Relaxed point defects in InSiSe3 (P-31m)

Each is one defect in a periodic cell, named by the atoms that it adds and removes. Nearby atoms may have rearranged, and its site needn't be the most stable one. Unless it was free, the lattice is the bulk crystal's, which may come from another functional.

In in place of one Si atom (In13Se36Si11, charge +1), loosely relaxed in r2SCAN+rVV10:
60
Lattice="9.779 5.6459 0 0 11.2918 0 0 0 13.576" pbc="T T T"
In 9.648 9.448 0.208
In 3.376 13.074 0.223
Si 3.239 5.598 1.101
Se 8.909 15.449 1.097
Si 6.565 11.359 1.164
Se 5.437 5.6 1.669
Se 2.145 7.503 1.676
Se 2.156 3.716 1.831
Se 5.477 9.466 1.832
Se 8.751 11.517 1.781
Se 5.617 13.337 1.786
Se 8.225 7.899 1.933
Se 2.749 11.056 1.935
In 0.432 0.723 2.256
Se 1.069 1.864 5.015
Se 4.361 3.759 5.015
Se 1.071 5.66 5.016
Se 7.589 5.658 5.023
Se 4.354 7.556 5.026
Se 1.093 9.406 5.013
Se 7.63 9.435 5.061
Se 4.348 11.332 5.064
Se 7.62 13.212 5.065
Si 3.259 5.648 5.649
Si 6.529 11.316 5.711
Si 9.758 16.908 5.705
In 6.507 3.765 6.815
In 0.001 7.52 6.81
In 6.511 7.537 6.807
In 3.265 9.409 6.805
In 9.749 9.46 6.826
In 3.313 13.177 6.827
Si 3.25 5.643 7.927
Si 9.775 5.646 7.974
Si 6.521 11.301 7.983
Se 2.152 3.727 8.535
Se 5.434 5.62 8.575
Se 2.144 7.524 8.578
Se 8.676 7.542 8.579
Se 5.422 9.388 8.58
Se 2.19 11.279 8.574
Se 8.706 11.29 8.617
Se 5.42 13.188 8.621
Se 8.68 15.028 8.573
Se 4.192 3.603 11.74
Se 7.542 5.642 11.688
Se 4.297 7.452 11.728
Se 1.117 9.35 11.679
Se 7.595 13.15 11.715
Se 1.026 5.445 11.751
Se 7.613 9.387 11.835
Se 4.322 11.289 11.84
Si 3.197 5.532 12.4
Se 0.915 1.57 12.463
Si 6.511 11.274 12.459
Si 9.546 16.525 12.688
In 6.393 3.749 13.334
In 0.05 7.421 13.353
In 6.46 7.471 13.467
In 3.233 9.326 13.459

In in place of one Si atom (In13Se36Si11, charge -1), loosely relaxed in r2SCAN+rVV10:
60
Lattice="9.779 5.6459 0 0 11.2918 0 0 0 13.576" pbc="T T T"
In 9.736 9.39 0.027
In 3.27 13.117 0.022
In 9.768 13.195 0.024
In 6.55 15.046 0.027
Si 6.517 11.28 1.095
Si 3.255 5.617 1.17
In 0.017 0.029 1.437
Se 5.42 9.384 1.728
Se 8.696 11.286 1.748
Se 5.427 13.167 1.747
Se 2.154 3.711 1.775
Se 5.437 5.616 1.799
Se 2.158 7.503 1.802
Se 8.559 14.802 1.84
Se 8.488 7.779 1.851
Se 2.497 11.228 1.85
Se 4.356 3.769 5.028
Se 1.073 5.664 5.032
Se 7.597 5.663 5.03
Se 1.095 9.418 5.028
Se 7.613 9.426 5.05
Se 1.101 1.912 5.055
Se 4.36 7.563 5.052
Se 4.342 11.312 5.056
Se 7.616 13.203 5.071
Si -0.001 0.01 5.683
Si 3.26 5.658 5.671
Si 6.52 11.306 5.707
In 6.506 3.77 6.816
In 0.008 7.529 6.819
In 6.529 7.529 6.816
In 3.249 9.418 6.818
In 9.768 9.418 6.817
In 3.27 13.176 6.822
Si 3.257 5.643 7.949
Si 6.519 11.291 7.98
Si 9.777 16.935 7.959
Se 2.159 3.741 8.578
Se 5.441 5.636 8.592
Se 2.162 7.529 8.6
Se 8.68 7.53 8.601
Se 5.417 9.381 8.582
Se 2.182 11.282 8.601
Se 8.71 11.283 8.603
Se 5.419 13.182 8.608
Se 8.675 15.033 8.578
Se 7.622 9.412 11.748
Se 4.344 11.301 11.748
Se 1.107 1.918 11.834
Se 4.368 3.757 11.825
Se 1.072 5.657 11.832
Se 7.601 5.653 11.813
Se 4.354 7.539 11.844
Se 1.094 9.416 11.812
Se 7.618 13.193 11.779
Si 6.522 11.291 12.394
Si 0.005 0.016 12.52
Si 3.256 5.631 12.47
In 6.543 7.52 13.573
In 3.241 9.417 13.573

In in place of one Se atom (In13Se35Si12, charge +1), loosely relaxed in r2SCAN+rVV10:
60
Lattice="9.779 5.6459 0 0 11.2918 0 0 0 13.576" pbc="T T T"
In 6.536 3.784 0
In 9.684 9.422 0
In 9.706 13.179 0.023
Si 6.427 11.25 1.05
Si 3.243 5.578 1.076
Si 0.014 0.064 1.518
Se 5.306 9.334 1.614
Se 2.12 3.658 1.674
Se 5.398 5.59 1.74
Se 2.16 7.513 1.682
Se 5.226 13.084 1.697
Se 8.491 7.597 1.754
Se 8.592 11.285 1.768
Se 8.571 14.991 1.788
In 2.575 10.619 2.69
Se 1.131 1.95 5
Se 4.347 3.797 5.001
Se 1.071 5.712 5.009
Se 7.591 5.701 4.971
Se 4.356 7.604 5.018
Se 7.629 9.446 4.982
Se 1.109 9.467 4.992
Se 7.658 13.239 5.032
Se 4.369 11.376 5.088
Si 3.261 5.694 5.643
Si 9.772 5.714 5.617
Si 6.579 11.336 5.667
In 3.262 1.952 6.837
In 6.516 3.801 6.758
In 6.548 7.562 6.764
In 3.266 9.433 6.82
In 9.772 9.446 6.773
In 9.761 13.133 6.86
Si 0.005 0.021 7.896
Si 3.264 5.683 7.924
Si 6.528 11.319 7.941
Se 5.461 5.664 8.535
Se 8.696 7.557 8.545
Se 5.439 9.403 8.539
Se 8.685 15.059 8.529
Se 2.144 3.793 8.564
Se 2.158 7.569 8.58
Se 2.184 11.31 8.553
Se 8.707 11.279 8.606
Se 5.44 13.214 8.575
Se 4.447 7.415 11.642
Se 4.424 3.809 11.656
Se 7.615 9.415 11.692
Se 4.308 11.281 11.68
Se 7.748 5.594 11.842
Se 1.031 5.679 11.776
Se 7.577 13.204 11.781
Se 1.069 1.886 11.894
Se 1.089 9.445 11.923
Si 6.502 11.276 12.343
Si 3.223 5.617 12.368
Si 0.055 11.309 12.781
In 3.392 9.207 13.249
In 3.356 2.029 13.299
In 6.573 7.449 13.473

In in place of one Se atom (In13Se35Si12, charge +3), loosely relaxed in r2SCAN+rVV10:
60
Lattice="9.779 5.6459 0 0 11.2918 0 0 0 13.576" pbc="T T T"
In 6.58 3.799 0.005
In 0.022 7.49 0.013
In 6.599 7.48 0.023
In 9.769 9.45 0.027
Si 3.316 5.634 1.058
Si 6.47 11.272 1.126
Si 0 0.002 1.344
Se 2.209 3.702 1.66
Se 2.223 7.549 1.686
Se 5.315 9.392 1.725
Se 5.256 13.12 1.748
Se 5.483 5.614 1.763
Se 8.651 11.285 1.806
Se 8.71 14.987 1.849
Se 8.693 7.554 1.886
In 2.207 11.389 3.092
Se 1.08 1.896 4.927
Se 7.523 5.667 4.946
Se 1.106 9.478 4.856
Se 4.278 3.748 4.984
Se 1.01 5.682 5.029
Se 4.3 7.56 4.989
Se 7.624 9.399 4.952
Se 4.301 11.303 5.013
Se 7.644 13.232 4.999
Si 6.561 11.305 5.545
Si 3.213 5.655 5.638
Si 9.7 5.657 5.585
In 6.461 3.773 6.734
In 6.485 7.52 6.738
In 3.212 1.944 6.827
In 3.181 9.334 6.798
In 9.688 9.514 6.853
In 9.696 13.055 6.9
Si 6.418 11.281 7.841
Si 3.233 5.636 7.92
Si 9.757 5.64 7.86
Se 5.43 5.625 8.527
Se 8.663 7.531 8.501
Se 5.37 9.362 8.479
Se 2.162 11.27 8.489
Se 5.378 13.179 8.516
Se 8.653 15.033 8.488
Se 2.083 3.755 8.557
Se 2.106 7.513 8.58
Se 8.571 11.273 8.624
Se 4.503 3.828 11.638
Se 4.525 7.44 11.656
Se 4.365 11.281 11.713
Se 1.096 5.661 11.758
Se 7.634 9.379 11.826
Se 7.635 13.213 11.833
Se 1.143 1.925 11.874
Se 7.797 5.638 11.903
Se 1.166 9.408 11.866
Si 3.297 5.636 12.347
Si 6.541 11.29 12.418
Si 0.182 11.298 12.626
In 3.439 2.058 13.267
In 3.456 9.201 13.282

In in place of one Se atom (In13Se35Si12, charge -1), loosely relaxed in r2SCAN+rVV10:
60
Lattice="9.779 5.6459 0 0 11.2918 0 0 0 13.576" pbc="T T T"
In 9.694 9.392 0.034
Si 6.483 11.212 1.054
Si 3.195 5.557 1.162
Si 0.053 0.063 1.358
Se 2.143 3.547 1.642
Se 8.493 7.557 1.713
Se 8.653 11.336 1.737
Se 5.237 13.046 1.651
Se 8.596 15.025 1.733
Se 5.37 5.567 1.783
Se 2.058 7.4 1.839
Se 5.472 9.331 1.762
In 2.533 10.725 2.568
Se 1.157 1.898 5.03
Se 4.387 3.771 5.016
Se 1.103 5.642 5.034
Se 7.637 5.67 4.98
Se 4.376 7.572 5.026
Se 1.121 9.396 5.039
Se 7.662 9.425 5.002
Se 7.679 13.208 5.038
Se 4.414 11.343 5.093
Si 3.29 5.659 5.661
Si 0.03 11.304 5.654
Si 6.612 11.316 5.696
In 0.029 3.772 6.791
In 0.032 7.522 6.846
In 6.575 7.533 6.76
In 3.302 9.416 6.828
In 3.31 13.2 6.835
In 6.557 15.074 6.782
Si 3.299 5.657 7.941
Si 0.026 11.291 7.933
Si 6.579 11.3 7.965
Se 5.486 9.375 8.548
Se 2.199 3.755 8.573
Se 5.487 5.666 8.56
Se 2.206 7.541 8.6
Se 8.721 7.542 8.562
Se 2.213 11.283 8.576
Se 8.76 11.286 8.61
Se 5.487 13.204 8.577
Se 8.681 15.063 8.574
Se 4.461 11.337 11.473
Se 4.374 3.857 11.71
Se 0.912 9.438 11.695
Se 7.652 9.411 11.713
Se 1.028 1.881 11.803
Se 1.047 5.652 11.813
Se 7.578 5.689 11.844
Se 7.627 13.219 11.804
Se 4.258 7.62 11.851
Si 6.545 11.287 12.342
Si 3.213 5.688 12.463
Si 9.74 5.643 12.615
In 3.334 13.149 13.217
In 3.131 9.679 13.447
In 6.445 7.54 13.512
In 6.502 3.787 13.559
In 0.015 7.579 13.562

In in place of one Se atom (In13Se35Si12, charge +2, atomic moments summing to 0.6 μB), relaxed in r2SCAN+rVV10:
60
Lattice="9.779 5.6459 0 0 11.2918 0 0 0 13.576" pbc="T T T"
In 9.693 9.452 0.029
In 9.715 13.163 0.025
Si 3.244 5.637 1.066
Si 6.397 11.302 1.102
Si 9.71 5.677 1.398
Se 2.134 3.71 1.669
Se 5.409 5.631 1.746
Se 2.15 7.556 1.68
Se 5.196 9.444 1.694
Se 5.216 13.165 1.709
Se 8.558 7.594 1.837
Se 8.571 11.29 1.802
Se 8.588 14.994 1.814
In 2.41 11.06 2.858
Se 1.159 1.871 4.949
Se 1.148 9.439 4.933
Se 4.359 3.751 4.997
Se 1.082 5.665 5.003
Se 7.592 5.656 4.963
Se 4.365 7.562 5.019
Se 7.655 9.397 4.966
Se 7.677 13.209 5.019
Se 4.382 11.311 5.078
Si 3.275 5.65 5.638
Si 9.776 5.656 5.6
Si 6.609 11.293 5.629
In 3.281 1.916 6.83
In 6.557 7.517 6.758
In 3.273 9.369 6.832
In 9.772 9.438 6.77
In 9.768 13.078 6.85
In 6.527 15.057 6.757
Si 3.28 5.637 7.918
Si 0.027 11.276 7.877
Si 6.531 11.275 7.91
Se 2.145 3.748 8.542
Se 5.476 5.627 8.533
Se 8.722 7.524 8.517
Se 5.455 9.358 8.528
Se 2.206 11.273 8.533
Se 8.708 15.022 8.507
Se 2.162 7.517 8.573
Se 8.703 11.246 8.604
Se 5.455 13.171 8.553
Se 4.423 3.848 11.643
Se 4.459 7.455 11.657
Se 4.304 11.313 11.687
Se 1.026 5.689 11.771
Se 7.578 9.409 11.794
Se 7.58 13.217 11.804
Se 1.067 1.927 11.885
Se 7.723 5.649 11.855
Se 1.081 9.44 11.883
Si 3.224 5.657 12.357
Si 6.481 11.307 12.394
Si 0.072 11.32 12.676
In 3.377 9.24 13.246
In 3.362 2.069 13.277
In 6.53 3.818 13.552
In 6.541 7.485 13.568

Si in place of one In atom (In11Se36Si13, charge +1), relaxed in r2SCAN+rVV10:
60
Lattice="9.779 5.6459 0 0 11.2918 0 0 0 13.576" pbc="T T T"
In 6.513 3.763 0.013
Si 9.774 9.405 -0.001
Si 0.026 0.036 1.128
Si 3.198 5.642 1.135
Si 6.551 11.226 1.135
Se 1.973 3.736 1.633
Se 8.763 7.675 1.649
Se 8.811 11.107 1.643
Se 5.382 5.584 1.804
Se 2.138 7.551 1.775
Se 5.419 9.342 1.752
Se 2.214 11.282 1.763
Se 5.494 13.128 1.808
Se 8.667 15.099 1.785
Se 1.103 1.913 5.025
Se 4.35 3.766 4.989
Se 1.072 5.666 5.007
Se 7.6 5.674 4.988
Se 4.352 7.565 5.034
Se 1.109 9.416 5.013
Se 7.623 9.414 5.002
Se 4.334 11.305 5.019
Se 7.628 13.198 5.012
Si 0.002 0.01 5.648
Si 3.258 5.654 5.647
Si 6.523 11.299 5.649
In 6.51 3.767 6.765
In 0.009 7.527 6.79
In 6.53 7.525 6.782
In 3.251 9.416 6.811
In 9.772 9.412 6.789
In 3.266 13.174 6.788
Si 3.257 5.637 7.926
Si 9.775 5.646 7.927
Si 6.522 11.286 7.928
Se 8.67 15.032 8.539
Se 2.16 3.734 8.552
Se 5.446 5.623 8.556
Se 2.15 7.516 8.586
Se 8.672 7.529 8.575
Se 5.432 9.377 8.561
Se 2.179 11.29 8.584
Se 8.706 11.275 8.57
Se 5.421 13.176 8.562
Se 4.37 3.732 11.803
Se 7.561 5.67 11.798
Se 4.289 7.524 11.787
Se 1.109 9.488 11.764
Se 4.411 11.26 11.77
Se 7.65 13.212 11.827
Se 1.006 2.072 11.938
Se 0.987 5.507 11.921
Se 7.818 9.393 11.925
Si 3.233 5.599 12.441
Si 9.747 5.701 12.434
Si 6.588 11.288 12.442
In 6.48 7.49 13.572
In 0.017 7.576 13.574
In 3.255 9.41 13.558
In 3.315 13.143 13.574

Si in place of one In atom (In11Se36Si13, charge -1), relaxed in r2SCAN+rVV10:
60
Lattice="9.779 5.6459 0 0 11.2918 0 0 0 13.576" pbc="T T T"
In 0.016 7.44 0.011
Si 9.772 9.398 0
In 6.515 15.05 0.02
Si 3.277 5.634 1.149
Si 6.524 11.293 1.14
Si 9.77 16.921 1.118
Se 2.153 3.774 1.783
Se 5.475 5.655 1.777
Se 2.186 7.536 1.773
Se 8.693 7.518 1.765
Se 5.42 9.387 1.75
Se 2.172 11.266 1.77
Se 8.698 11.268 1.796
Se 5.393 13.176 1.766
Se 8.7 14.997 1.752
Se 1.103 1.912 5.02
Se 4.357 3.768 4.999
Se 1.073 5.668 5.009
Se 7.597 5.667 5.001
Se 4.36 7.554 5.023
Se 1.096 9.415 5.003
Se 7.624 9.414 5.002
Se 4.338 11.307 5.007
Se 7.62 13.203 5.028
Si 0.002 0.011 5.647
Si 3.259 5.653 5.648
Si 6.523 11.298 5.648
In 6.509 3.769 6.782
In 0.009 7.53 6.794
In 6.528 7.526 6.787
In 3.252 9.41 6.791
In 9.773 9.412 6.787
In 3.269 13.171 6.784
Si 3.257 5.638 7.927
Si 0.002 11.29 7.926
Si 6.52 11.285 7.927
Se 2.161 3.733 8.551
Se 5.441 5.631 8.569
Se 2.164 7.525 8.578
Se 8.677 7.526 8.573
Se 5.424 9.381 8.552
Se 2.186 11.276 8.569
Se 8.706 11.275 8.57
Se 5.417 13.169 8.57
Se 8.681 15.033 8.55
Se 1.054 1.899 11.785
Se 4.369 3.78 11.8
Se 1.093 5.639 11.803
Se 7.598 5.629 11.797
Se 4.387 7.561 11.82
Se 1.095 9.37 11.789
Se 7.617 9.409 11.787
Se 4.322 11.331 11.806
Se 7.616 13.187 11.826
Si 3.263 5.662 12.448
Si 0.013 11.28 12.417
Si 6.515 11.284 12.445
In 3.191 1.923 13.57
In 6.59 7.554 13.561
In 3.252 9.419 13.552

Si in place of one Se atom (In12Se35Si13, charge +2), loosely relaxed in r2SCAN+rVV10:
60
Lattice="9.779 5.6459 0 0 11.2918 0 0 0 13.576" pbc="T T T"
In 9.698 13.156 0.007
In 6.621 7.494 0.105
In 9.749 9.441 0.096
Si 3.281 5.668 1.148
Si 6.439 11.285 1.114
Si 9.743 16.845 1.565
Se 2.117 7.637 1.702
Se 5.313 9.383 1.706
Se 2.162 3.766 1.766
Se 5.433 5.635 1.822
Se 8.611 11.285 1.82
Se 5.244 13.13 1.752
Se 8.481 14.922 1.82
Se 8.665 7.545 1.946
Si 2.055 10.401 2.684
Se 1.09 9.574 4.714
Se 1.111 1.99 4.933
Se 7.529 5.706 4.925
Se 4.33 3.794 4.962
Se 1.029 5.756 5.024
Se 4.324 7.584 4.964
Se 7.613 9.435 4.981
Se 4.368 11.351 4.999
Se 7.689 13.228 5.085
Si 9.719 5.765 5.493
Si 3.234 5.683 5.62
Si 6.555 11.324 5.661
In 6.476 3.786 6.741
In 6.527 7.55 6.744
In 3.311 9.408 6.736
In 9.761 9.406 6.743
In 3.267 1.922 6.757
In 9.695 12.965 7.012
Si 0.009 11.26 7.775
Si 3.254 5.651 7.902
Si 6.474 11.286 7.94
Se 2.184 11.255 8.43
Se 2.127 3.758 8.524
Se 5.449 5.651 8.521
Se 8.711 7.485 8.485
Se 2.161 7.556 8.542
Se 5.401 9.359 8.526
Se 8.671 15.039 8.464
Se 5.394 13.187 8.563
Se 8.642 11.17 8.669
Se 4.415 3.855 11.706
Se 4.51 7.452 11.718
Se 4.338 11.316 11.718
Se 1.065 5.678 11.811
Se 7.638 9.389 11.836
Se 7.591 13.212 11.795
Se 1.115 9.443 11.941
Se 1.114 1.887 12.016
Se 7.769 5.663 11.968
Si 3.25 5.689 12.432
Si 6.524 11.288 12.406
Si 0.107 11.282 12.83
In 3.441 9.264 13.283
In 3.403 2.061 13.374
In 6.506 3.798 13.566

Si in place of one Se atom (In12Se35Si13, charge +4), loosely relaxed in r2SCAN+rVV10:
60
Lattice="9.779 5.6459 0 0 11.2918 0 0 0 13.576" pbc="T T T"
In 0.038 3.842 0.122
In 6.659 7.564 0.125
Si 6.488 11.358 1.121
Si 3.358 5.747 1.19
Si 0.024 11.189 1.466
Se 2.181 7.832 1.624
Se 5.31 9.486 1.705
Se 2.217 3.872 1.812
Se 5.517 5.718 1.849
Se 8.674 11.347 1.811
Se 5.318 13.22 1.768
Se 8.557 14.962 1.829
Se 8.823 7.52 1.985
Si 2.005 10.125 2.848
Se 0.988 9.464 4.83
Se 1.082 1.942 4.934
Se 7.493 5.666 4.925
Se 4.296 3.738 4.975
Se 0.993 5.704 5.026
Se 4.277 7.534 4.993
Se 7.572 9.379 4.956
Se 4.245 11.24 4.97
Se 7.622 13.172 5.056
Si 9.669 5.752 5.53
Si 3.196 5.624 5.641
Si 6.472 11.26 5.559
In 6.448 3.751 6.732
In 3.19 1.893 6.776
In 6.493 7.492 6.758
In 3.268 9.313 6.824
In 9.716 9.369 6.751
In 9.658 12.912 6.992
Si 9.749 16.873 7.812
Si 3.224 5.597 7.929
Si 6.401 11.252 7.882
Se 8.641 14.979 8.448
Se 2.078 3.716 8.545
Se 5.424 5.601 8.531
Se 8.668 7.454 8.513
Se 5.381 9.318 8.528
Se 2.155 11.22 8.454
Se 5.348 13.151 8.53
Se 2.111 7.489 8.575
Se 8.568 11.128 8.619
Se 4.425 3.925 11.737
Se 4.579 7.485 11.688
Se 4.38 11.414 11.689
Se 1.097 5.725 11.835
Se 1.151 9.452 11.835
Se 7.598 13.277 11.764
Se 7.68 9.424 11.876
Se 1.181 1.95 12.01
Se 7.82 5.724 11.98
Si 6.558 11.344 12.4
Si 3.282 5.776 12.455
Si 0.21 11.303 12.727
In 3.515 9.35 13.15
In 3.446 2.121 13.412
In 6.525 3.871 13.542
In 9.68 13.204 13.514

Si in place of one Se atom (In12Se35Si13, charge -2), loosely relaxed in r2SCAN+rVV10:
60
Lattice="9.779 5.6459 0 0 11.2918 0 0 0 13.576" pbc="T T T"
In 0.008 3.703 0.012
In 0.008 7.549 0.017
In 6.506 7.545 0.015
In 3.125 9.556 0.081
In 3.138 13.008 0.136
In 6.471 15.026 0.05
Si 0.11 11.283 1.133
Si 6.537 11.27 1.134
Si 3.194 5.639 1.268
Se 8.661 7.499 1.728
Se 8.731 11.257 1.745
Se 8.658 15.051 1.719
Se 5.404 5.631 1.835
Se 5.497 9.356 1.78
Se 2.114 3.754 1.881
Se 2.093 7.506 1.882
Si 2.291 11.261 1.892
Se 5.535 13.158 1.863
Se 1.106 1.908 5.008
Se 4.37 3.762 4.996
Se 1.084 5.655 5.007
Se 7.609 5.658 4.978
Se 4.363 7.553 5.012
Se 1.111 9.411 4.987
Se 7.634 9.412 4.99
Se 4.364 11.306 5.001
Se 7.642 13.197 5.021
Si 3.269 5.648 5.64
Si 0.011 11.295 5.627
Si 6.545 11.298 5.652
In 0 3.763 6.779
In 6.524 3.768 6.774
In 0.02 7.525 6.775
In 6.538 7.521 6.764
In 3.263 9.418 6.771
In 3.278 13.164 6.772
Si 3.267 5.638 7.917
Si 0.001 11.282 7.906
Si 6.532 11.285 7.929
Se 2.177 3.732 8.543
Se 5.43 9.376 8.535
Se 8.674 15.032 8.534
Se 5.446 5.631 8.565
Se 2.169 7.521 8.564
Se 8.671 7.514 8.552
Se 2.183 11.272 8.556
Se 8.715 11.274 8.572
Se 5.429 13.174 8.561
Se 0.986 1.888 11.704
Se 0.971 9.391 11.686
Se 4.375 11.301 11.69
Se 1.075 5.641 11.848
Se 7.495 5.65 11.84
Se 7.62 9.414 11.79
Se 7.615 13.195 11.836
Se 4.264 7.591 11.937
Se 4.264 3.711 11.951
Si 9.717 5.636 12.422
Si 6.493 11.29 12.428
Si 3.228 5.649 12.568

Si in place of one Se atom (In12Se35Si13, charge +3, atomic moments summing to 0.5 μB), loosely relaxed in r2SCAN+rVV10:
60
Lattice="9.779 5.6459 0 0 11.2918 0 0 0 13.576" pbc="T T T"
In 0.031 3.841 0.112
In 6.675 7.562 0.11
Si 6.477 11.342 1.112
Si 3.347 5.753 1.179
Si 0.009 11.188 1.457
Se 2.139 7.801 1.623
Se 5.323 9.457 1.69
Se 2.209 3.876 1.806
Se 5.502 5.713 1.832
Se 8.658 11.333 1.799
Se 5.288 13.193 1.759
Se 8.54 14.95 1.814
Se 8.796 7.531 1.963
Si 1.972 10.177 2.806
Se 1.017 9.49 4.798
Se 1.081 1.946 4.945
Se 7.497 5.669 4.933
Se 4.298 3.754 4.987
Se 0.987 5.708 5.032
Se 4.265 7.553 4.992
Se 7.575 9.384 4.979
Se 4.277 11.277 5.006
Se 7.617 13.174 5.063
Si 9.674 5.748 5.531
Si 3.189 5.64 5.635
Si 6.487 11.265 5.626
In 6.445 3.74 6.747
In 3.21 1.886 6.781
In 6.485 7.501 6.755
In 3.299 9.343 6.829
In 9.715 9.362 6.763
In 9.641 12.912 7
Si 9.756 16.875 7.81
Si 3.213 5.611 7.915
Si 6.424 11.259 7.915
Se 2.091 3.719 8.542
Se 5.412 5.602 8.524
Se 8.665 7.449 8.512
Se 2.151 11.215 8.469
Se 8.647 14.992 8.463
Se 2.105 7.509 8.557
Se 5.402 9.325 8.557
Se 5.347 13.156 8.556
Se 8.587 11.124 8.657
Se 4.447 3.919 11.737
Se 4.575 7.462 11.682
Se 4.4 11.404 11.69
Se 1.096 5.718 11.821
Se 7.699 9.419 11.848
Se 1.165 9.458 11.844
Se 7.602 13.265 11.754
Se 7.804 5.728 11.95
Se 1.175 1.936 12.008
Si 6.576 11.33 12.402
Si 3.278 5.758 12.452
Si 0.183 11.297 12.726
In 3.523 9.328 13.153
In 3.446 2.116 13.399
In 6.544 3.86 13.544
In 9.685 13.202 13.507

Si in place of one Se atom (In12Se35Si13, charge +1, atomic moments summing to 0.5 μB), relaxed in r2SCAN+rVV10:
60
Lattice="9.779 5.6459 0 0 11.2918 0 0 0 13.576" pbc="T T T"
In 6.469 7.485 0.015
In 9.76 13.14 0.046
In 6.513 15.049 0.014
In 9.708 9.386 0.055
In 3.188 9.442 0.413
Si 3.224 5.522 1.167
Si 6.484 11.243 1.164
Si 9.653 5.636 1.457
Se 2.164 3.545 1.69
Se 5.394 5.553 1.806
Se 8.667 11.279 1.809
Se 5.295 13.103 1.752
Se 8.531 14.942 1.819
Se 2.073 7.332 1.917
Se 8.509 7.564 1.864
Se 5.485 9.321 1.869
Si 1.972 10.931 2.483
Se 1.218 9.678 4.462
Se 1.119 2.022 4.921
Se 4.357 3.795 4.949
Se 7.567 5.707 4.899
Se 4.369 7.57 4.937
Se 4.429 11.379 4.946
Se 1.056 5.75 5.035
Se 7.658 9.448 4.989
Se 7.739 13.243 5.078
Si 0.002 0.098 5.416
Si 3.263 5.683 5.611
Si 6.595 11.34 5.653
In 3.34 9.438 6.631
In 3.29 1.927 6.726
In 6.507 3.801 6.73
In 6.557 7.551 6.731
In 0.006 3.76 6.757
In 9.717 12.958 7.013
Si 0.05 11.243 7.705
Si 3.277 5.665 7.891
Si 6.495 11.29 7.931
Se 2.22 11.243 8.379
Se 8.702 15.049 8.446
Se 2.162 3.767 8.519
Se 5.468 5.669 8.519
Se 8.748 7.454 8.456
Se 2.193 7.583 8.505
Se 5.405 9.367 8.493
Se 5.413 13.193 8.548
Se 8.659 11.172 8.678
Se 4.421 3.895 11.679
Se 1.044 5.644 11.826
Se 7.599 9.373 11.811
Se 7.584 13.177 11.835
Se 1.069 1.867 11.927
Se 7.677 5.645 11.917
Se 4.301 11.217 11.863
Se 4.261 7.652 11.987
Se 1.149 9.424 12.042
Si 3.22 5.687 12.473
Si 6.5 11.257 12.459
Si 0.032 11.28 12.732
In 3.42 2.027 13.297

Si in place of one Se atom (In12Se35Si13, charge -1, atomic moments summing to 0.5 μB), loosely relaxed in r2SCAN+rVV10:
60
Lattice="9.779 5.6459 0 0 11.2918 0 0 0 13.576" pbc="T T T"
In 6.475 3.75 0.031
In 0.011 7.549 0.015
In 6.489 7.53 0.01
In 9.753 9.389 0.019
In 3.171 9.578 0.048
In 3.204 13.013 0.009
Si 6.52 11.261 1.122
Si 3.211 5.615 1.221
Si 0.049 11.304 1.203
Se 2.12 3.687 1.803
Se 5.402 5.607 1.828
Se 8.617 7.531 1.754
Se 5.451 9.362 1.768
Se 8.698 11.285 1.771
Se 5.421 13.132 1.801
Se 8.643 15.027 1.753
Se 2.101 7.497 1.853
Si 2.256 11.213 2.004
Se 1.106 1.91 5.017
Se 4.366 3.761 4.997
Se 1.08 5.649 5.005
Se 7.603 5.66 4.991
Se 4.363 7.551 5.014
Se 1.106 9.407 4.991
Se 7.632 9.408 4.995
Se 4.366 11.303 5.02
Se 7.635 13.202 5.019
Si 3.266 5.647 5.642
Si 0.009 11.294 5.63
Si 6.548 11.297 5.659
In 6.519 3.765 6.779
In 0.019 7.519 6.777
In 6.536 7.523 6.772
In 3.265 9.411 6.777
In 9.777 9.41 6.782
In 3.28 13.167 6.781
Si 3.267 5.637 7.921
Si 0.007 11.281 7.908
Si 6.532 11.285 7.934
Se 2.171 3.732 8.547
Se 5.433 9.373 8.542
Se 8.682 15.028 8.533
Se 5.45 5.631 8.568
Se 2.169 7.522 8.566
Se 8.684 7.516 8.557
Se 2.19 11.27 8.556
Se 8.717 11.275 8.571
Se 5.432 13.176 8.568
Se 4.397 11.299 11.673
Se 1.04 1.891 11.786
Se 1.062 5.65 11.834
Se 7.534 5.659 11.841
Se 1.017 9.423 11.757
Se 7.632 9.409 11.782
Se 7.628 13.208 11.832
Se 4.299 3.741 11.88
Se 4.277 7.591 11.915
Si 6.526 11.293 12.417
Si 3.226 5.65 12.522
Si 9.727 5.648 12.488

Se in place of one In atom (In11Se37Si12, charge +1), loosely relaxed in r2SCAN+rVV10:
60
Lattice="9.779 5.6459 0 0 11.2918 0 0 0 13.576" pbc="T T T"
In 0.005 7.539 0.012
Se 9.756 9.398 0.002
In 3.292 13.143 -0.001
In 6.503 15.038 0.013
Si 3.22 5.638 1.145
Si 6.509 11.247 1.142
Si 0.015 11.282 1.117
Se 8.677 7.555 1.74
Se 2.098 3.718 1.754
Se 5.407 5.608 1.794
Se 2.145 7.537 1.782
Se 5.409 9.347 1.755
Se 8.726 11.242 1.774
Se 2.192 11.276 1.767
Se 5.446 13.147 1.807
Se 8.67 15.048 1.778
Se 1.103 1.912 5.023
Se 4.349 3.767 4.984
Se 1.069 5.668 5.01
Se 7.603 5.672 4.988
Se 4.353 7.564 5.036
Se 1.108 9.411 5.013
Se 7.623 9.41 5.002
Se 4.334 11.301 5.013
Se 7.626 13.196 5.014
Si 0.005 0.008 5.648
Si 3.256 5.653 5.645
Si 6.522 11.295 5.647
In 6.509 3.763 6.763
In 0.008 7.528 6.794
In 6.529 7.522 6.783
In 3.25 9.416 6.809
In 9.771 9.411 6.788
In 3.267 13.167 6.783
Si 3.258 5.631 7.924
Si 6.52 11.284 7.926
Si 9.774 16.932 7.927
Se 2.161 3.725 8.547
Se 8.668 15.028 8.542
Se 5.447 5.617 8.554
Se 2.157 7.513 8.585
Se 8.672 7.525 8.571
Se 5.429 9.376 8.56
Se 2.178 11.283 8.586
Se 8.705 11.274 8.57
Se 5.417 13.173 8.561
Se 1.064 1.934 11.821
Se 4.354 3.735 11.8
Se 1.027 5.609 11.823
Se 7.559 5.635 11.793
Se 4.319 7.522 11.789
Se 1.089 9.418 11.773
Se 7.646 9.379 11.811
Se 4.354 11.264 11.774
Se 7.634 13.188 11.825
Si 3.245 5.609 12.445
Si 9.745 5.647 12.419
Si 6.529 11.293 12.446
In 6.482 7.491 13.556
In 3.243 9.399 13.559
